Relaxed crystal structures

CaFe2O4 (P2/m), relaxed in r2SCAN:
{"group": "P2/m", "cell": {"a": 5.022, "b": 3.11, "c": 5.657, "beta": 106.76}, "sites": [["Fe", "1a", 0, 0, 0], ["Fe", "1e", 0.5, 0.5, 0], ["Ca", "1f", 0, 0.5, 0.5], ["O", "2m", 0.2593, 0, 0.7895], ["O", "2n", 0.7727, 0.5, 0.812]]}

Fe2TiO4 (Imma), relaxed in r2SCAN:
{"group": "Imma", "cell": {"a": 5.933, "b": 5.868, "c": 8.729}, "sites": [["Fe", "4e", 0, 0.25, 0.8837], ["Fe", "4b", 0, 0, 0.5], ["Ti", "4c", 0.25, 0.25, 0.25], ["O", "8h", 0, 0.4787, 0.254], ["O", "8i", 0.2563, 0.25, 0.024]]}

NaFe2O4 (Cm), relaxed in r2SCAN:
{"group": "Cm", "cell": {"a": 10.185, "b": 6.006, "c": 6.308, "beta": 125.16}, "sites": [["Na", "2a", 0, 0, 0], ["Na", "2a", 0.3661, 0, 0.1379], ["Fe", "2a", 0.3925, 0, 0.6714], ["Fe", "2a", 0.762, 0, 0.3111], ["Fe", "4b", 0.1238, 0.2321, 0.6205], ["O", "2a", 0.1131, 0, 0.7979], ["O", "2a", 0.1366, 0, 0.4132], ["O", "2a", 0.6181, 0, 0.9476], ["O", "2a", 0.6307, 0, 0.451], ["O", "4b", 0.3332, 0.2278, 0.8229], ["O", "4b", 0.3966, 0.2412, 0.4412]]}

CaFe2O4 (R3m), relaxed in r2SCAN:
{"group": "R3m", "cell": {"a": 6.099, "c": 15.66}, "sites": [["Fe", "9b", 0.5039, 0.4961, 0], ["Fe", "3a", 0, 0, 0.1194], ["Ca", "3a", 0, 0, 0.5004], ["Ca", "3a", 0, 0, 0.877], ["O", "3a", 0, 0, 0.2508], ["O", "3a", 0, 0, 0.7364], ["O", "9b", 0.1675, 0.8325, 0.0737], ["O", "9b", 0.8165, 0.1835, 0.9347]]}

Fe2VO4 (Imma), relaxed in r2SCAN:
{"group": "Imma", "cell": {"a": 5.896, "b": 5.863, "c": 8.502}, "sites": [["Fe", "4e", 0, 0.25, 0.8793], ["Fe", "4b", 0, 0, 0.5], ["V", "4c", 0.25, 0.25, 0.25], ["O", "8h", 0, 0.4887, 0.26], ["O", "8i", 0.2564, 0.25, 0.0107]]}

Fe2VO4 (R3m), relaxed in r2SCAN:
{"group": "R3m", "cell": {"a": 5.929, "c": 14.507}, "sites": [["Fe", "9b", 0.5015, 0.4985, 0], ["Fe", "3a", 0, 0, 0.1264], ["V", "3a", 0, 0, 0.4997], ["V", "3a", 0, 0, 0.8757], ["O", "3a", 0, 0, 0.2543], ["O", "3a", 0, 0, 0.7486], ["O", "9b", 0.1727, 0.8273, 0.0811], ["O", "9b", 0.8275, 0.1725, 0.9169]]}

Fe2VO4 (P2/m), relaxed in r2SCAN:
{"group": "P2/m", "cell": {"a": 5.002, "b": 3.042, "c": 4.9, "beta": 106.96}, "sites": [["Fe", "1a", 0, 0, 0], ["Fe", "1e", 0.5, 0.5, 0], ["V", "1f", 0, 0.5, 0.5], ["O", "2m", 0.238, 0, 0.731], ["O", "2n", 0.7706, 0.5, 0.7705]]}

Fe2VO4 (Pmma), relaxed in r2SCAN:
{"group": "Pmma", "cell": {"a": 5.819, "b": 3.038, "c": 8.391}, "sites": [["Fe", "2a", 0, 0, 0], ["Fe", "2e", 0.25, 0, 0.6256], ["V", "2f", 0.25, 0.5, 0.2655], ["O", "2f", 0.25, 0.5, 0.0204], ["O", "2f", 0.25, 0.5, 0.4941], ["O", "4i", 0.4843, 0, 0.2406]]}

Fe2VO4 (Fd-3m), relaxed in r2SCAN:
{"group": "Fd-3m", "origin": 2, "cell": {"a": 8.399}, "sites": [["V", "8a", 0.125, 0.125, 0.125], ["Fe", "16d", 0.5, 0.5, 0.5], ["O", "32e", 0.2525, 0.2525, 0.2525]]}

MgFe2O4 (R3m), relaxed in r2SCAN:
{"group": "R3m", "cell": {"a": 5.929, "c": 14.589}, "sites": [["Fe", "9b", 0.5025, 0.4975, 0], ["Fe", "3a", 0, 0, 0.1235], ["Mg", "3a", 0, 0, 0.5023], ["Mg", "3a", 0, 0, 0.879], ["O", "3a", 0, 0, 0.2544], ["O", "3a", 0, 0, 0.7435], ["O", "9b", 0.1741, 0.8259, 0.0796], ["O", "9b", 0.8213, 0.1787, 0.9239]]}
